Relaxed structures from a DFT study of N on O's site in amorphous In-Ga-Zn oxide (In:Ga:Zn = 10:1:1)

They can include metastable forms and reference structures, such as a clean host or a free molecule. Learned potentials proposed many of the starting structures, and made any amorphous part.

A periodic cell (Ga6In60O105Zn6), relaxed in r2SCAN:
177
Lattice="13.3139 0 0 0 13.3139 0 0 0 13.3139" pbc="T T T"
O 1.986 7.694 0.037
In 6.495 3.124 0.113
O 2.372 4.708 0.148
Zn 10.951 5.407 0.073
In 6.569 6.53 0.3
In 6.677 9.6 0.314
O 1.717 2.2 0.572
O 8.592 10.445 0.721
O 4.599 2.394 0.757
O 6.099 11.6 0.765
In 8.12 12.489 0.822
O 10.003 0.01 0.892
In 3.018 9.508 0.948
In 12.862 11.217 0.926
O 4.722 5.684 1.089
O 5.036 8.664 1.218
In 9.961 9.002 1.232
O 9.47 2.823 1.406
In 2.686 6.41 1.539
In 0.103 1.39 1.696
O 1.377 10.671 1.66
O 10.357 5.27 1.82
In 2.87 3.376 1.901
Ga 8.614 4.521 1.876
O 6.854 3.564 2.143
O 13.099 7.231 2.055
O 6.91 0.386 2.237
O 12.749 12.874 2.219
O 7.465 6.118 2.255
O 11.281 10.478 2.283
In 5.168 12.215 2.486
O 2.64 8.202 2.696
O 3.733 10.719 2.747
In 5.618 2.022 2.844
In 10.698 12.669 2.784
O 12.152 2.627 2.877
O 1.947 5.053 2.933
O 4.114 0.586 3.035
Ga 10.305 2.729 3.026
O 9.796 7.913 3.013
In 5.726 5.194 3.098
In 11.404 6.454 3.107
O 1.547 2.076 3.312
O 4.299 3.631 3.415
In 4.715 8.678 3.386
Ga 1.975 11.016 3.362
O 8.858 11.751 3.42
O 6.807 8.868 3.52
O 9.199 4.012 3.804
In 0.84 7.921 3.783
O 9.89 1.089 3.857
O 4.5 6.629 3.983
In 8.024 7.185 3.967
In 7.799 0.166 4.202
Ga 2.772 0.966 4.197
In 11.82 10.083 4.243
O 6.208 11.841 4.327
In 0.075 3.3 4.422
O 0.708 10.03 4.376
O 1.905 12.606 4.357
O 12.1 7.91 4.54
In 7.871 10.321 4.54
O 11.932 4.918 4.584
O 6.673 1.935 4.7
In 3.07 5.282 4.757
O 11.602 12.275 4.758
O 6.964 5.519 4.938
Zn 7.88 3.62 5.132
O 4.19 9.648 5.196
O 1.816 7.026 5.447
In 0.155 12.82 5.416
O 8.694 8.47 5.528
O 12.909 1.519 5.716
O 1.436 4.243 5.664
O 3.389 1.606 5.759
In 10.545 0.757 5.877
Ga 10.837 4.402 6.021
In 5.21 11.278 6.113
O 8.687 13.171 6.063
O 4.32 4.232 6.21
O 11.318 9.885 6.242
O 9.824 2.848 6.35
In 10.704 7.85 6.262
In 5.395 2.013 6.414
In 3.175 8.388 6.444
O 9.985 5.902 6.626
O 7.191 10.52 6.606
Zn 2.745 3.163 6.782
In 5.911 5.445 6.873
O 7.014 3.471 6.95
In 0.474 5.697 6.971
O 5.802 13.192 6.997
O 12.315 4.074 7.111
In 13.121 9.613 7.199
O 0.381 11.743 7.201
O 4.59 7.167 7.278
O 12.634 7.449 7.332
In 7.672 8.627 7.443
O 1.768 9.308 7.617
In 7.795 12.4 7.736
O 11.277 0.593 7.816
In 12.795 2.199 7.79
O 4.243 10.678 7.848
O 7.354 6.573 7.967
O 2.248 5.721 8.107
O 9.651 8.266 8.15
In 8.626 2.823 8.164
O 1.503 2.979 8.226
O 2.833 13.221 8.32
O 4.623 2.036 8.402
In 2.271 11.236 8.382
Zn 12.662 12.575 8.589
In 9.367 6.177 8.69
O 8.499 0.85 8.926
Ga 3.673 6.575 8.874
O 9.261 11.521 9.019
In 4.843 13.226 8.963
O 12.191 9.555 9.15
Zn 10.285 9.885 9.096
O 5.121 5.357 9.167
O 0.092 0.935 9.336
O 9.839 4.176 9.291
O 13.136 5.521 9.275
O 6.819 8.926 9.351
O 6.548 11.937 9.404
In 2.155 1.449 9.497
In 12.58 7.499 9.511
Zn 10.252 13.269 9.608
O 3.865 8.278 9.75
In 5.072 10.055 9.729
In 1.617 4.516 9.803
O 7.314 3.123 9.878
In 5.164 3.311 9.917
In 6.336 6.95 10.015
O 1.293 10.974 10.163
O 11.826 12.149 10.245
O 10.835 6.645 10.3
O 4.059 11.793 10.442
In 11.687 4.568 10.502
O 8.216 6.241 10.638
O 3.115 3.064 10.734
O 2.756 6.079 10.73
In 7.995 10.877 10.691
In 7.488 1.06 10.761
O 0.125 3.357 10.856
O 5.364 0.951 10.995
O 9.583 9.579 10.95
O 10.699 1.161 11.123
O 0.353 8.223 11.136
In 12.783 10.447 11.071
In 8.459 4.207 11.303
In 2.449 8.215 11.304
In 12.769 0.615 11.403
O 1.812 0.685 11.4
In 9.453 7.674 11.662
O 6.182 10.253 11.658
O 5.545 4.024 11.833
In 2.273 11.925 11.788
O 5.408 6.91 11.892
O 7.663 12.631 11.977
O 10.407 4.053 12.082
In 5.417 12.256 12.093
In 4.006 5.319 12.248
O 3.018 10 12.285
O 8.08 2.208 12.389
In 3.389 1.561 12.529
O 0.17 12.169 12.481
O 12.776 5.518 12.695
In 0.524 3.717 12.855
In 10.222 1.887 13.03
O 12.318 9.66 12.991
O 3.702 12.87 13.124
O 12.442 1.97 13.199
In 13.059 7.627 13.218
O 7.987 7.987 13.209
O 7.855 4.845 13.291
O 10.794 7.473 13.277

A periodic cell (Ga6In60O105Zn6), relaxed in r2SCAN:
177
Lattice="13.3139 0 0 0 13.3139 0 0 0 13.3139" pbc="T T T"
O 1.928 7.754 0.026
O 3.693 12.624 0.046
O 2.336 4.736 0.124
In 6.436 6.445 0.141
Zn 10.965 5.396 0.161
In 6.735 9.542 0.385
O 1.741 2.208 0.638
O 8.684 10.354 0.665
O 10.06 0.024 0.941
O 4.549 2.448 0.915
In 3.059 9.559 0.912
In 12.906 11.281 0.939
O 6.207 11.53 0.884
In 8.213 12.403 0.951
O 4.686 5.68 1.085
O 5.014 8.664 1.207
In 10.215 9.096 1.18
O 9.426 2.83 1.504
In 2.722 6.468 1.471
Ga 8.522 4.538 1.578
O 1.429 10.713 1.625
In 0.12 1.466 1.781
In 2.865 3.447 1.947
O 10.264 5.228 1.896
O 6.858 3.573 2.035
O 13.022 7.278 2.021
O 7.462 6.133 2.144
O 6.906 0.418 2.254
O 11.352 10.561 2.319
O 12.811 12.92 2.253
In 5.169 12.243 2.504
O 2.647 8.235 2.673
O 3.759 10.722 2.79
In 10.757 12.736 2.838
In 5.647 2.077 2.88
O 12.155 2.693 2.944
O 1.996 5.145 2.893
O 9.833 7.962 2.935
In 5.739 5.24 3.023
O 4.151 0.621 3.096
Ga 10.309 2.8 3.098
In 11.383 6.471 3.124
Ga 1.992 11.039 3.349
O 8.856 11.788 3.327
O 1.567 2.128 3.383
In 4.726 8.711 3.382
O 6.83 8.928 3.442
O 4.327 3.7 3.47
In 0.819 7.94 3.71
In 8.047 7.234 3.84
O 9.903 1.124 3.901
O 4.557 6.672 4.033
In 7.817 0.195 4.213
Ga 2.788 0.988 4.236
O 9.583 4.011 4.309
O 0.724 10.052 4.341
In 11.833 10.112 4.282
O 6.246 11.839 4.328
O 1.932 12.618 4.369
In 0.038 3.304 4.55
O 12.095 7.975 4.532
In 7.904 10.352 4.526
O 12.105 5.119 4.624
O 6.73 2.002 4.725
In 3.124 5.277 4.722
O 11.616 12.279 4.787
O 7.008 5.521 4.861
Zn 7.87 3.68 5.145
O 4.247 9.635 5.258
O 1.771 7.012 5.357
In 0.183 12.801 5.437
O 8.675 8.469 5.486
O 1.521 4.252 5.622
O 12.94 1.47 5.744
O 3.431 1.587 5.812
In 10.559 0.749 5.941
Ga 10.756 4.359 5.87
O 8.729 13.085 6.043
In 5.263 11.26 6.118
O 4.351 4.2 6.267
In 10.682 7.846 6.253
In 3.127 8.306 6.34
O 11.294 9.892 6.273
In 5.423 2.06 6.463
O 9.967 2.735 6.593
O 7.232 10.555 6.633
O 10.046 5.873 6.673
Zn 2.72 3.152 6.757
In 5.917 5.49 6.824
In 0.394 5.713 6.791
O 12.377 3.976 6.862
O 5.864 13.198 6.928
O 7.04 3.521 6.98
O 4.551 7.157 7.237
In 13.113 9.604 7.206
O 0.386 11.723 7.22
O 12.63 7.471 7.311
In 7.658 8.664 7.452
O 1.807 9.354 7.502
In 12.775 2.18 7.818
In 7.831 12.486 7.787
O 11.368 0.507 7.853
O 7.335 6.61 7.938
O 2.135 5.824 8.028
O 4.366 10.937 8.016
O 9.626 8.264 8.144
In 8.639 2.823 8.208
O 1.48 2.943 8.192
In 2.253 11.225 8.35
O 2.738 13.232 8.382
O 4.727 1.906 8.525
In 9.354 6.166 8.685
Zn 12.74 12.576 8.651
Ga 3.599 6.602 8.825
In 4.782 13.072 8.803
O 8.652 0.878 8.961
O 5.071 5.406 9.13
O 12.186 9.54 9.15
Zn 10.271 9.873 9.103
O 9.202 11.484 9.064
O 12.995 5.464 9.199
O 6.709 8.972 9.34
O 0.135 0.946 9.439
O 9.8 4.178 9.383
In 12.535 7.466 9.484
In 2.2 1.522 9.578
O 6.66 12.466 9.621
Zn 10.306 13.282 9.645
In 1.528 4.557 9.681
O 3.725 8.337 9.665
O 7.254 3.03 9.886
In 5.151 3.396 9.881
In 4.958 10.013 9.949
In 6.307 6.963 9.985
O 1.343 10.904 10.176
O 10.798 6.645 10.318
O 11.834 12.118 10.27
O 3.09 3.293 10.577
In 11.666 4.578 10.594
O 8.166 6.21 10.592
O 4.176 11.921 10.572
O 2.629 6.138 10.652
In 7.451 0.954 10.757
In 8.049 10.919 10.801
O 0.122 3.37 10.855
O 9.595 9.55 10.959
O 0.265 8.236 11.146
In 12.774 10.421 11.082
O 10.756 1.151 11.186
In 8.469 4.15 11.254
In 2.381 8.205 11.281
In 12.778 0.616 11.457
O 2.009 0.702 11.482
In 9.4 7.642 11.662
O 6.219 10.293 11.702
O 5.498 1.13 11.845
O 5.53 4.067 11.827
O 5.221 6.894 11.788
In 2.331 11.892 11.784
In 3.866 5.223 12.095
O 7.78 12.604 12.111
O 10.39 4.049 12.168
O 3.118 9.95 12.206
O 8.17 2.189 12.335
In 5.507 12.285 12.267
O 0.226 12.154 12.455
O 12.755 5.494 12.706
In 3.462 1.335 12.839
In 0.554 3.696 12.841
O 7.813 7.903 13.025
In 10.22 1.884 13.08
O 12.232 9.691 13.068
O 7.78 4.804 13.169
In 13.027 7.614 13.202
O 12.466 1.987 13.255
In 6.41 2.882 13.278
O 10.77 7.433 13.264

A periodic cell (Ga6In60NO104Zn6, charge +1), relaxed in r2SCAN:
177
Lattice="13.3139 0 0 0 13.3139 0 0 0 13.3139" pbc="T T T"
In 6.245 3.396 0.106
Zn 11.095 5.402 0.089
O 2.321 4.707 0.288
In 6.498 6.685 0.341
In 6.755 9.649 0.332
O 1.821 2.169 0.631
O 8.634 10.566 0.723
O 6.157 11.633 0.724
In 8.147 12.603 0.682
O 5.059 5.201 0.894
O 10.029 0.093 0.96
O 4.722 2.211 0.983
In 10.235 9.343 0.993
In 2.914 9.392 0.972
O 5.176 8.453 1.122
In 13.156 11.253 1.127
O 9.602 2.94 1.6
Ga 8.604 4.583 1.593
In 1.842 6.293 1.643
O 10.306 5.383 1.746
In 0.206 1.484 1.799
In 2.979 3.303 1.991
O 13.185 7.177 2.013
O 7.033 3.553 2.176
O 7.552 6.141 2.209
O 1.331 10.308 2.179
O 11.394 10.679 2.233
O 7.094 0.28 2.33
O 12.897 12.971 2.345
In 5.222 12.182 2.449
O 3.881 10.583 2.552
O 2.625 8.015 2.659
In 10.824 12.774 2.791
In 5.811 1.976 2.881
In 11.227 6.764 2.917
O 9.845 8.424 2.918
O 12.343 2.799 3.027
In 5.81 5.147 3.03
O 1.916 4.821 3.064
Ga 10.492 2.87 3.197
O 4.347 0.519 3.284
In 4.687 8.516 3.297
O 1.702 1.925 3.458
O 4.427 3.586 3.482
O 6.732 8.671 3.647
In 0.766 8.201 3.818
Ga 2.37 10.742 3.786
O 9.178 11.508 3.814
O 9.998 1.16 3.952
O 4.575 6.529 3.959
In 8.141 7.068 3.988
In 10.96 10.038 4.194
In 7.907 0.071 4.273
O 9.861 5.665 4.275
O 6.279 11.727 4.274
Ga 2.947 0.876 4.394
N 9.742 4.171 4.485
O 12.049 7.904 4.459
In 7.777 10.175 4.542
O 2.166 12.475 4.537
O 6.85 1.957 4.737
In 0.332 3.067 4.699
In 3.232 5.187 4.776
O 11.624 12.193 4.756
O 6.964 5.457 4.903
O 0.9 10.036 4.869
O 3.81 9.791 4.969
Zn 7.901 3.702 5.097
O 1.838 7.081 5.339
In 0.251 12.572 5.328
O 8.779 8.376 5.526
O 12.491 4.584 5.646
O 12.883 1.277 5.778
O 1.748 4.183 5.796
In 10.667 0.458 5.924
O 3.486 1.622 5.948
In 5.155 11.245 6.036
Ga 10.755 4.286 6.118
O 11.21 9.807 6.219
O 8.667 13.301 6.179
In 10.753 7.716 6.312
In 5.531 2.034 6.419
O 4.511 4.14 6.352
In 3.087 8.503 6.493
In 0.573 5.843 6.65
O 7.124 10.43 6.591
In 5.999 5.486 6.866
O 5.755 13.053 6.917
O 7.308 3.528 6.976
O 10.269 5.79 7.004
In 13.164 9.677 6.96
O 10.531 2.661 7.05
Zn 2.815 3.14 7.084
O 4.559 7.216 7.185
O 12.723 7.538 7.201
O 0.407 11.749 7.261
In 7.768 8.626 7.461
O 4.149 10.468 7.688
O 1.701 9.259 7.819
In 7.706 12.385 7.752
O 11.235 0.127 7.917
In 12.424 1.9 7.87
O 0.885 2.89 8.033
O 7.401 6.594 7.966
O 2.144 5.969 8.061
O 9.704 8.228 8.209
In 8.663 2.753 8.329
In 2.264 11.245 8.414
O 2.822 13.271 8.356
O 5.449 1.837 8.481
In 9.385 6.162 8.822
Ga 3.689 6.604 8.799
Zn 12.719 12.341 8.844
O 12.921 5.447 9.001
O 9.158 11.425 8.984
In 4.816 13.231 8.989
O 8.44 0.804 9.073
O 5.16 5.44 9.123
O 12.223 9.597 9.081
Zn 10.326 9.891 9.096
O 3.1 3.222 9.195
In 12.584 7.51 9.337
In 1.852 1.471 9.406
O 6.883 8.928 9.372
O 6.434 11.824 9.371
O 9.834 4.135 9.486
In 1.48 4.591 9.525
O 13.181 0.842 9.613
In 5.087 10.022 9.59
Zn 10.148 13.143 9.683
In 5.13 3.407 9.755
O 3.937 8.222 9.8
In 6.363 6.976 10.019
O 7.258 3.21 10.061
O 1.069 11.314 10.123
O 10.922 6.661 10.394
O 3.941 11.643 10.351
O 11.647 12.033 10.488
In 11.74 4.595 10.555
O 2.674 6.018 10.71
O 8.242 6.257 10.664
In 7.966 10.793 10.664
O 0.252 3.466 10.845
In 7.411 1.132 10.895
O 0.314 8.242 11.045
O 9.646 9.598 11.004
O 5.325 0.76 11.126
In 12.759 10.366 11.099
O 10.507 1.114 11.262
In 8.56 4.205 11.344
In 2.429 8.164 11.267
O 2.156 0.897 11.354
In 12.499 0.462 11.597
In 9.478 7.68 11.681
O 6.149 10.18 11.654
In 2.247 12.039 11.748
O 4.69 3.45 11.841
O 5.428 6.666 11.842
O 7.691 12.591 11.904
In 5.375 12.116 12.05
O 10.48 4.022 12.18
In 3.868 5.361 12.33
O 2.7 9.992 12.335
In 3.682 1.463 12.612
O 7.946 2.264 12.584
O 12.874 5.504 12.721
O 0.278 12.272 12.658
In 0.602 3.617 12.85
In 13.028 7.664 13.079
O 7.972 8.033 13.12
O 12.379 9.74 13.114
In 10.175 1.965 13.151
O 7.792 4.913 13.189
O 3.703 12.725 13.177
O 12.456 1.981 13.272
O 10.857 7.534 13.301
O 1.923 7.605 13.301

A periodic cell (Ga6In60NO104Zn6, charge +1), relaxed in HSE06:
177
Lattice="13.3139 0 0 0 13.3139 0 0 0 13.3139" pbc="T T T"
In 6.249 3.4 0.11
Zn 11.077 5.47 0.081
O 2.323 4.766 0.244
In 6.785 9.636 0.314
In 6.453 6.686 0.355
O 1.825 2.245 0.621
O 8.674 10.531 0.717
O 6.175 11.603 0.746
In 8.161 12.56 0.707
O 5.048 5.176 0.882
O 9.974 0.172 0.962
O 4.73 2.211 0.969
In 2.894 9.446 0.963
In 10.376 9.434 0.971
O 5.213 8.452 1.128
In 13.179 11.378 1.093
O 9.64 3.015 1.605
Ga 8.59 4.623 1.599
In 1.849 6.347 1.604
O 10.253 5.497 1.721
In 0.22 1.604 1.804
In 3.005 3.364 1.944
O 13.193 7.228 1.998
O 1.395 10.488 2.073
O 7.03 3.531 2.175
O 11.392 10.907 2.162
O 7.517 6.139 2.253
O 12.909 13.097 2.3
O 7.092 0.245 2.354
In 5.235 12.144 2.473
O 3.903 10.549 2.577
O 2.593 8.073 2.651
In 10.871 12.941 2.752
In 5.803 1.945 2.871
O 10.217 8.561 2.931
O 1.979 4.883 3.007
In 5.779 5.107 3.004
In 11.26 6.726 2.958
O 12.326 2.846 3.074
Ga 10.47 2.905 3.226
O 4.341 0.485 3.266
In 4.676 8.51 3.283
O 1.691 1.949 3.463
O 4.422 3.553 3.461
O 6.717 8.609 3.708
Ga 2.33 10.723 3.746
O 9.132 11.481 3.835
O 4.566 6.514 3.904
In 0.765 8.054 3.888
O 9.99 1.189 3.969
In 8.011 6.944 4.124
In 10.914 10.25 4.113
In 7.871 0.022 4.296
O 9.764 5.619 4.262
O 6.281 11.689 4.292
Ga 2.93 0.86 4.358
N 9.705 4.169 4.524
O 2.12 12.46 4.519
In 7.765 10.118 4.557
O 6.807 1.902 4.747
In 0.317 3.029 4.745
O 12.281 7.219 4.653
O 11.62 12.271 4.737
In 3.237 5.188 4.763
O 0.896 9.942 4.771
O 6.872 5.363 4.938
O 3.843 9.775 4.994
Zn 7.862 3.634 5.124
O 1.923 7.042 5.371
In 0.242 12.605 5.355
O 8.787 8.315 5.497
O 1.734 4.198 5.742
O 12.879 1.268 5.803
In 10.643 0.493 5.946
O 3.459 1.596 5.925
O 12.497 4.398 5.873
O 11.347 9.666 5.993
In 5.174 11.206 6.058
Ga 10.719 4.249 6.161
In 10.798 7.648 6.242
O 8.671 13.261 6.176
In 5.487 1.992 6.424
O 4.482 4.114 6.352
In 3.134 8.479 6.49
In 0.544 5.863 6.598
O 7.142 10.387 6.594
In 5.962 5.432 6.923
O 5.768 13.02 6.927
O 7.272 3.48 7.004
O 10.244 5.777 6.999
In 13.182 9.642 6.957
O 10.485 2.62 7.084
Zn 2.785 3.152 7.056
O 4.545 7.173 7.222
O 0.395 11.716 7.238
O 12.736 7.535 7.273
In 7.773 8.59 7.458
O 4.171 10.481 7.721
O 1.733 9.278 7.754
In 7.714 12.38 7.763
O 11.258 0.135 7.912
In 12.426 1.917 7.87
O 7.4 6.565 7.946
O 0.901 2.864 8.032
O 2.107 5.933 8.049
O 9.72 8.235 8.147
In 8.632 2.756 8.365
In 2.271 11.234 8.387
O 2.835 13.244 8.369
O 5.4 1.81 8.481
In 9.387 6.182 8.816
Ga 3.64 6.576 8.828
Zn 12.737 12.351 8.842
O 9.169 11.439 8.985
In 4.829 13.197 9
O 8.433 0.809 9.101
O 5.142 5.419 9.139
O 12.892 5.461 9.073
O 12.217 9.613 9.072
Zn 10.309 9.868 9.114
O 3.082 3.225 9.22
O 6.843 8.881 9.345
In 1.877 1.459 9.393
In 12.561 7.518 9.372
O 6.454 11.807 9.367
O 9.803 4.151 9.488
In 1.442 4.575 9.508
O 13.201 0.857 9.608
In 5.09 10.003 9.609
Zn 10.166 13.158 9.681
In 5.113 3.379 9.753
O 3.897 8.227 9.799
In 6.348 6.953 10.014
O 7.239 3.207 10.074
O 1.099 11.306 10.103
O 10.881 6.689 10.391
O 3.983 11.643 10.369
O 11.668 12.054 10.493
In 11.702 4.609 10.562
O 8.229 6.266 10.647
O 2.662 6.023 10.684
In 7.97 10.838 10.664
In 7.419 1.137 10.924
O 0.217 3.491 10.857
O 9.594 9.596 10.985
O 5.356 0.743 11.14
O 0.305 8.279 11.052
In 12.781 10.397 11.085
O 2.208 0.897 11.333
O 10.53 1.142 11.279
In 8.531 4.234 11.345
In 2.418 8.181 11.269
In 12.508 0.507 11.585
In 9.439 7.697 11.689
O 6.179 10.195 11.652
In 2.273 12.049 11.722
O 4.703 3.439 11.837
O 5.414 6.649 11.835
O 7.705 12.6 11.933
In 5.39 12.111 12.068
O 10.45 4.076 12.179
In 3.872 5.34 12.28
O 2.722 10.007 12.32
In 3.707 1.454 12.605
O 7.96 2.306 12.572
O 0.299 12.323 12.607
In 0.597 3.678 12.839
O 12.872 5.549 12.763
In 10.174 2.016 13.149
In 13.025 7.71 13.087
O 7.92 7.996 13.091
O 12.397 9.804 13.119
O 7.766 4.928 13.2
O 3.719 12.725 13.162
O 12.458 2.041 13.277
O 10.863 7.611 13.252
O 1.91 7.661 13.29

A periodic cell (Ga6In60O105Zn6), relaxed in r2SCAN:
177
Lattice="13.3139 0 0 0 13.3139 0 0 0 13.3139" pbc="T T T"
O 10.804 7.47 0.025
In 6.28 3.425 0.19
O 2.344 4.753 0.152
Zn 11.064 5.351 0.261
In 6.473 6.668 0.411
In 6.783 9.648 0.369
O 1.885 2.23 0.545
O 8.676 10.602 0.597
In 8.164 12.627 0.712
O 6.16 11.612 0.777
O 10.049 0.12 0.94
O 4.738 2.198 0.96
O 5.045 5.212 1.012
In 3.056 9.296 1.007
In 10.243 9.353 0.975
In 13.136 11.197 1.052
O 5.196 8.466 1.171
O 9.636 2.947 1.548
In 1.852 6.306 1.512
In 0.279 1.468 1.729
Ga 8.654 4.591 1.664
In 3.093 3.4 1.86
O 10.346 5.397 1.986
O 13.225 7.147 1.96
O 1.307 10.232 2.128
O 7.086 3.52 2.248
O 11.397 10.721 2.2
O 12.957 12.944 2.232
O 7.114 0.265 2.349
O 7.602 6.122 2.284
In 5.285 12.14 2.529
O 2.771 7.921 2.622
O 3.874 10.589 2.672
In 10.896 12.742 2.746
In 5.793 1.944 2.871
O 1.961 4.843 2.938
O 9.884 8.514 2.916
O 12.284 2.676 2.974
In 11.341 6.924 3.003
In 5.88 5.124 3.123
O 4.318 0.482 3.201
Ga 10.44 2.682 3.151
O 1.689 1.99 3.341
In 4.842 8.49 3.375
O 6.918 8.721 3.428
O 4.437 3.578 3.476
Ga 2.285 10.897 3.609
In 0.944 8.248 3.705
O 9.988 0.99 3.88
O 9.202 11.485 3.853
In 8.301 7.093 3.991
O 4.699 6.523 4.112
Ga 2.911 0.922 4.247
In 10.986 10.087 4.204
In 7.939 0.036 4.299
O 12.3 8.336 4.3
O 6.326 11.776 4.361
O 2.042 12.565 4.401
O 9.637 3.651 4.501
In 0.272 3.128 4.552
In 7.779 10.166 4.596
O 6.773 1.864 4.74
In 3.194 5.221 4.693
O 10.233 6.326 4.679
O 11.701 12.229 4.779
O 1.51 9.876 4.943
O 7.088 5.403 4.97
Zn 7.811 3.556 5.141
O 4.428 9.572 5.164
O 1.857 6.996 5.271
In 0.268 12.707 5.433
O 12.441 4.637 5.514
O 1.686 4.172 5.65
O 8.607 8.428 5.61
O 12.938 1.387 5.794
O 3.458 1.54 5.838
Ga 10.625 4.565 5.785
In 10.672 0.609 5.911
O 8.693 0.074 6.22
In 5.252 11.259 6.162
O 4.442 4.13 6.303
In 10.614 7.666 6.321
In 3.068 8.514 6.32
O 11.143 9.759 6.257
In 5.479 2.002 6.453
In 0.564 5.817 6.604
O 7.217 10.54 6.698
Zn 2.766 3.072 6.849
In 5.885 5.525 6.835
O 10.604 2.782 6.973
O 7.208 3.368 7.023
In 13.102 9.569 6.964
O 5.805 13.152 7.036
O 10.203 5.693 7.141
O 4.459 7.198 7.218
O 12.635 7.455 7.151
O 0.385 11.658 7.248
In 7.678 8.631 7.514
O 1.689 9.163 7.733
In 12.501 2.109 7.829
O 4.168 10.638 7.818
In 7.798 12.432 7.819
O 11.23 0.277 7.886
O 1.167 2.936 8.041
O 2.116 5.821 8.027
O 7.29 6.571 7.999
O 9.625 8.2 8.24
In 8.768 2.766 8.26
O 4.651 1.972 8.399
In 2.205 11.117 8.448
O 2.72 13.145 8.432
Zn 12.648 12.468 8.644
Ga 3.565 6.649 8.824
In 9.276 6.134 8.875
O 12.867 5.393 9.033
O 12.196 9.536 9.047
In 4.764 13.199 8.985
O 8.477 0.855 9.102
Zn 10.292 9.855 9.088
O 9.255 11.499 9.088
O 5.018 5.425 9.179
In 12.496 7.441 9.319
O 13.271 0.908 9.422
In 1.983 1.485 9.439
O 6.847 8.916 9.418
O 6.498 11.877 9.42
O 9.756 4.097 9.577
In 1.438 4.586 9.602
In 5.105 10.062 9.688
Zn 10.235 13.213 9.723
In 5.023 3.394 9.831
O 3.917 8.29 9.809
O 7.161 3.188 9.997
In 6.268 6.959 10.021
O 2.904 3.211 10.271
O 1.415 10.645 10.327
O 10.841 6.639 10.408
O 11.878 12.082 10.364
O 4.034 11.717 10.458
In 11.644 4.591 10.612
O 2.59 6.18 10.654
O 8.152 6.239 10.703
In 8.009 10.853 10.734
O 0.07 3.406 10.824
In 7.369 1.182 10.875
O 5.269 0.849 11.034
O 0.196 8.169 11.046
O 9.641 9.571 11.013
In 12.754 10.336 11.059
O 10.71 1.101 11.237
In 2.32 8.408 11.194
O 1.916 0.734 11.403
In 8.472 4.176 11.371
In 12.77 0.54 11.499
In 9.425 7.651 11.718
O 6.21 10.231 11.699
In 2.322 11.938 11.814
O 4.86 3.544 11.947
O 5.417 6.707 11.896
O 7.648 12.679 11.95
In 5.409 12.186 12.104
In 3.85 5.397 12.179
O 10.415 4.05 12.261
O 3.024 10.007 12.439
In 3.598 1.549 12.503
O 7.989 2.294 12.545
O 0.294 12.119 12.558
In 0.613 3.63 12.78
O 12.818 5.457 12.777
In 10.249 1.953 13.095
In 12.967 7.621 13.059
O 12.283 9.7 13.085
O 12.528 1.964 13.248
O 1.863 7.702 13.25
O 7.958 8.008 13.188
O 3.735 12.85 13.166
O 7.812 4.934 13.262
